Relaxed surfaces of CdSiLi2Se4 (I-42m)

Miller indices refer to the conventional cell with roughly a = 5.8 Å, c = 11.3 Å. A slab's termination, or an adsorbate's site, needn't be the most stable one. Unless it was free, the lattice is the bulk crystal's, which may come from another functional.

A (001) slab (3 Cd, 6 Li, 12 Se and 3 Si atoms), relaxed in r2SCAN+rVV10:
24
Lattice="5.7268 0 0 0 5.7268 0 0 0 31.5754" pbc="T T F"
Li 0 2.863 7.898
Se 3.964 1.452 8.624
Se 1.763 4.274 8.624
Si 2.863 2.863 10.046
Cd 0 0 10.072
Se 1.574 1.631 11.477
Se 4.153 4.096 11.477
Li 2.863 0 12.891
Li 0 2.863 12.958
Se 4.457 1.257 14.373
Se 1.27 4.47 14.373
Si 0 0 15.788
Cd 2.863 2.863 15.788
Se 1.27 1.257 17.203
Se 4.457 4.47 17.203
Li 0 2.863 18.618
Li 2.863 0 18.685
Se 4.153 1.631 20.099
Se 1.574 4.096 20.099
Cd 0 0 21.503
Si 2.863 2.863 21.53
Se 1.763 1.452 22.951
Se 3.964 4.274 22.951
Li 0 2.863 23.677

A (112) slab (4 Cd, 8 Li, 16 Se and 4 Si atoms), relaxed in r2SCAN+rVV10 with the first 12 atoms held:
32
Lattice="7.018 0 0 0 8.0989 0 0 0 27.3948" pbc="T T F"
Cd 2.345 0 11.314
Li 5.854 2.025 11.314
Si 2.345 4.049 11.314
Li 5.854 6.074 11.314
Se 2.47 4.049 13.59
Se 5.87 1.787 13.805
Se 5.87 6.312 13.805
Se 2.195 0 13.979
Si 0.008 0 14.621
Li 3.517 2.025 14.621
Cd 0.008 4.049 14.621
Li 3.517 6.074 14.621
Se 3.771 1.787 6.992
Se 3.771 6.312 6.992
Se 6.956 0 7.223
Si 4.863 0 7.985
Li 1.488 1.703 8.015
Li 1.488 6.396 8.015
Cd 4.258 4.049 8.142
Se 4.803 0 10.291
Se 1.2 2.275 10.447
Se 1.2 5.824 10.447
Se 4.545 4.049 10.739
Se 0.108 0 16.92
Se 3.37 2.287 17.122
Se 3.37 5.812 17.122
Se 6.737 4.049 17.223
Cd 4.54 0 17.32
Li 1.029 2.136 17.991
Li 1.029 5.963 17.991
Si 4.601 4.049 18.122
Se 4.664 4.049 20.24

A (114) slab (5 Cd, 10 Li, 20 Se and 5 Si atoms), relaxed in r2SCAN+rVV10 with the first 16 atoms held:
40
Lattice="8.0989 0 0 4.0495 9.922 0 0 0 27.0945" pbc="T T F"
Li 2.025 0.009 11.869
Li 6.074 0.009 11.869
Se 1.787 2.499 11.883
Se 6.312 2.499 11.883
Se 4.049 5.981 12.887
Cd 4.049 3.317 13.038
Si 8.099 3.317 13.038
Se 8.099 5.593 13.161
Li 6.074 6.625 14.208
Li 10.124 6.625 14.208
Se 6.312 9.116 14.222
Se 9.886 9.116 14.222
Se 8.099 2.676 15.226
Si 4.049 0.012 15.378
Cd 8.099 0.012 15.378
Se 4.049 2.288 15.501
Se 9.282 8.888 7.101
Se 5.858 9.643 7.24
Li 6.966 7.454 7.607
Se 4.119 2.407 8.259
Cd 11.583 9.078 8.297
Si 3.787 0.203 8.374
Se 10.454 5.95 9.425
Se 5.963 5.938 9.514
Li 2.359 3.446 9.611
Li 5.846 3.439 9.633
Se 8.05 9.397 10.566
Si 4.096 6.627 10.705
Cd 8.256 6.747 10.754
Se 4.035 8.891 10.868
Li 2.063 3.325 16.468
Li 6.04 3.362 16.479
Se 5.917 5.828 16.475
Se 2.412 5.748 16.763
Cd 8.216 6.885 17.145
Se 8.134 9.424 17.597
Si 4.254 6.797 17.847
Se 3.907 9.043 17.788
Li 5.965 8.633 19.095
Se 4.886 6.392 19.889

A (101) slab (6 Cd, 12 Li, 24 Se and 6 Si atoms), relaxed in r2SCAN+rVV10:
48
Lattice="5.7268 0 0 0 12.8145 0 0 0 29.7493" pbc="T T F"
Se 3.836 10.86 7.831
Se 0.977 4.258 7.87
Li 3.324 4.697 8.261
Cd 5.59 12.481 8.512
Li 5.462 8.945 8.554
Se 4.409 6.836 9.106
Se 1.914 0.808 9.266
Si 0.041 5.085 9.684
Si 2.815 11.563 9.784
Se 4.351 3.319 10.231
Se 1.493 9.769 10.225
Li 2.854 7.622 10.858
Li 0.114 1.548 11.061
Se 4.284 12.216 11.416
Se 1.245 5.84 11.501
Cd 2.871 3.918 12.296
Cd 0.004 10.174 12.424
Se 4.071 8.242 13.026
Se 1.317 1.897 13.187
Li 2.974 0.046 13.545
Li 5.697 6.381 13.554
Se 1.671 10.844 14.345
Se 4.442 4.387 14.426
Si 2.873 8.954 14.835
Si 0.009 2.59 14.914
Se 1.578 7.157 15.323
Se 4.535 0.699 15.404
Li 2.834 5.162 16.196
Li 0.111 11.498 16.204
Se 4.181 9.647 16.562
Se 1.207 3.302 16.723
Cd 2.867 1.37 17.325
Cd 0.007 7.626 17.453
Se 4.109 5.704 18.248
Se 1.421 12.142 18.333
Li 2.977 9.996 18.688
Li 5.718 3.922 18.891
Se 4.356 1.775 19.525
Se 1.487 8.225 19.518
Si 5.678 12.795 19.965
Si 2.904 6.458 20.065
Se 4.778 10.736 20.483
Se 1.546 4.708 20.643
Li 2.598 2.599 21.195
Cd 2.727 11.877 21.238
Li 0.46 6.847 21.488
Se 0.973 0.684 21.919
Se 3.84 7.286 21.88

A (001) slab (4 Cd, 8 Li, 16 Se and 4 Si atoms), relaxed in r2SCAN+rVV10 with the first 10 atoms held:
32
Lattice="5.7268 0 0 0 5.7268 0 0 0 37.3073" pbc="T T F"
Si 0 0 15.788
Cd 2.863 2.863 15.788
Se 1.264 1.264 17.203
Se 4.463 4.463 17.203
Li 2.863 0 18.654
Li 0 2.863 18.654
Se 4.127 1.6 20.104
Se 1.6 4.127 20.104
Cd 0 0 21.52
Si 2.863 2.863 21.52
Li 0 2.863 7.898
Se 3.964 1.452 8.624
Se 1.763 4.274 8.624
Si 2.863 2.863 10.046
Cd 0 0 10.072
Se 1.574 1.631 11.477
Se 4.153 4.096 11.477
Li 2.863 0 12.891
Li 0 2.863 12.958
Se 4.457 1.257 14.373
Se 1.27 4.47 14.373
Se 1.593 1.606 22.934
Se 4.134 4.12 22.934
Li 2.863 0 24.35
Li 0 2.863 24.416
Se 4.437 1.233 25.831
Se 1.29 4.494 25.831
Cd 2.863 2.863 27.235
Si 0 0 27.262
Se 1.1 1.411 28.683
Se 4.627 4.316 28.683
Li 2.863 0 29.409
